Relaxed crystal structures

MgHg2CdS4 (I-42m), relaxed in r2SCAN:
{"group": "I-42m", "cell": {"a": 5.864, "c": 11.613}, "sites": [["Mg", "2a", 0, 0, 0], ["Hg", "4d", 0, 0.5, 0.25], ["Cd", "2b", 0, 0, 0.5], ["S", "8i", 0.2432, 0.2432, 0.12]]}

MgCd3S4 (I-42m), relaxed in r2SCAN:
{"group": "I-42m", "cell": {"a": 5.821, "c": 11.637}, "sites": [["Mg", "2a", 0, 0, 0], ["Cd", "4d", 0, 0.5, 0.25], ["Cd", "2b", 0, 0, 0.5], ["S", "8i", 0.2427, 0.2427, 0.1217]]}

MgCdSeS (Pca21), relaxed in r2SCAN:
{"group": "Pca2_1", "cell": {"a": 7.213, "b": 8.402, "c": 6.759}, "sites": [["Mg", "4a", 0.093, 0.1116, 0], ["Cd", "4a", 0.0735, 0.6378, 0.9815], ["S", "4a", 0.091, 0.1098, 0.3646], ["Se", "4a", 0.0731, 0.6371, 0.3746]]}

MgBe2Te3 (Cmc21), relaxed in r2SCAN:
{"group": "Cmc2_1", "cell": {"a": 12.576, "b": 7.262, "c": 6.822}, "sites": [["Mg", "4a", 0, 0.1726, 0], ["Be", "8b", 0.1714, 0.3399, 0.5043], ["Te", "4a", 0, 0.2021, 0.4069], ["Te", "8b", 0.1839, 0.348, 0.8666]]}
